Relaxed structures: I41/a CaMoO4(001) on Pa-3 FeS2(100)

1 cell of CaMoO4(001) on 1 of FeS2(100), with [010] along [010]; the film is strained by +3.5% and +3.5% in the plane and −2.7% along its normal. The learned potential PET-MAD placed the film on the substrate, for up to three pairs of terminations. DFT then relaxed up to 6 Å on each side of the interface, with the rest of the substrate held and the rest of the film rigid, and the same atoms of each slab alone.

The interface (7 Ca, 18 Fe, 7 Mo, 28 O and 36 S atoms), relaxed in r2SCAN+rVV10:
96
Lattice="5.3892 0 0 0 5.3892 0 0 0 56" pbc="T T F"
S 4.743 2.061 6.754
S 3.337 4.755 6.758
Fe 5.34 0.066 7.474
Fe 2.745 2.758 7.475
S 2.064 0.661 7.894
S 0.63 3.357 7.892
S 4.77 0.629 9.426
S 3.316 3.322 9.426
Fe 5.384 2.689 10.037
Fe 2.704 5.382 10.039
S 2.068 2.064 10.654
S 0.629 4.759 10.654
S 4.77 2.075 12.098
S 3.314 4.77 12.098
Fe 0 0 12.717
Fe 2.695 2.695 12.717
S 2.075 0.619 13.336
S 0.619 3.314 13.336
S 4.77 0.619 14.792
S 3.314 3.314 14.792
Fe 2.695 0 15.412
Fe 0 2.695 15.412
S 2.075 2.075 16.031
S 0.619 4.77 16.031
S 4.77 2.075 17.487
S 3.314 4.77 17.487
Fe 0 0 18.106
Fe 2.695 2.695 18.106
S 2.075 0.619 18.725
S 0.619 3.314 18.725
S 4.77 0.619 20.182
S 3.314 3.314 20.182
Fe 2.695 0 20.801
Fe 0 2.695 20.801
S 2.075 2.075 21.42
S 0.619 4.77 21.42
S 4.77 2.075 22.876
S 3.314 4.77 22.876
Fe 0 0 23.495
Fe 2.695 2.695 23.495
S 2.075 0.619 24.114
S 0.619 3.314 24.114
S 4.765 0.619 25.563
S 3.315 3.316 25.564
Fe 5.386 2.691 26.188
Fe 2.693 5.386 26.19
S 2.078 2.073 26.808
S 0.614 4.767 26.807
S 4.766 2.049 28.26
S 3.315 4.743 28.291
Fe 2.694 2.649 28.844
Fe 0.007 5.359 28.841
S 0.636 3.317 29.441
S 2.066 0.61 29.459
O 4.902 0.504 30.757
O 3.256 2.964 30.803
Mo 4.131 1.739 31.765
Ca 1.496 4.435 31.891
O 0.051 2.533 32.711
O 2.878 0.892 32.75
O 2.901 3.597 33.582
O 0.054 5.214 33.583
Ca 1.464 1.721 34.513
Mo 4.169 4.412 34.538
O 3.378 0.293 35.501
O 4.962 3.137 35.496
O 0.665 0.282 36.315
O 2.281 3.152 36.312
Ca 4.167 1.716 37.284
Mo 1.472 4.41 37.285
O 0.213 3.597 38.256
O 2.736 5.218 38.252
O 0.214 0.903 39.063
O 2.734 2.523 39.065
Mo 1.472 1.716 40.035
Ca 4.17 4.409 40.035
O 2.283 0.459 41.007
O 0.664 2.978 41.005
O 4.976 0.458 41.814
O 3.36 2.977 41.817
Mo 4.167 1.715 42.788
Ca 1.473 4.411 42.786
O 2.908 0.902 43.758
O 0.041 2.523 43.755
O 2.902 3.611 44.588
O 0.044 5.206 44.586
Mo 4.167 4.411 45.549
Ca 1.473 1.713 45.581
O 3.32 0.286 46.492
O 5.011 3.144 46.488
O 0.566 0.338 47.384
O 2.373 3.086 47.391
Ca 4.163 1.714 48.18
Mo 1.464 4.405 48.265
O 0.301 3.534 49.232
O 2.621 5.277 49.239

The strained slab of I41/a CaMoO4(001) alone (7 Ca, 7 Mo and 28 O atoms), relaxed in r2SCAN+rVV10:
42
Lattice="5.3892 0 0 0 5.3892 0 0 0 32" pbc="T T F"
O 5.019 0.559 6.81
O 3.288 2.867 6.813
Mo 4.155 1.712 7.791
Ca 1.464 4.403 7.864
O 2.835 0.805 8.669
O 0.088 2.615 8.669
O 2.894 3.555 9.546
O 0.034 5.252 9.546
Ca 1.463 1.709 10.462
Mo 4.159 4.403 10.486
O 3.363 0.276 11.451
O 4.956 3.141 11.452
O 0.657 0.274 12.279
O 2.273 3.144 12.276
Ca 4.159 1.708 13.248
Mo 1.464 4.401 13.249
O 0.205 3.588 14.22
O 2.728 5.209 14.216
O 0.206 0.895 15.027
O 2.726 2.514 15.029
Mo 1.464 1.708 15.998
Ca 4.162 4.401 15.999
O 2.275 0.45 16.971
O 0.656 2.969 16.969
O 4.968 0.449 17.778
O 3.352 2.968 17.781
Mo 4.159 1.707 18.752
Ca 1.465 4.402 18.75
O 2.9 0.893 19.722
O 0.033 2.514 19.718
O 2.893 3.602 20.552
O 0.036 5.197 20.55
Ca 1.465 1.705 21.545
Mo 4.159 4.402 21.513
O 3.312 0.277 22.455
O 5.003 3.135 22.452
O 0.558 0.33 23.348
O 2.365 3.077 23.355
Ca 4.155 1.706 24.144
Mo 1.456 4.397 24.229
O 0.293 3.525 25.196
O 2.612 5.268 25.203
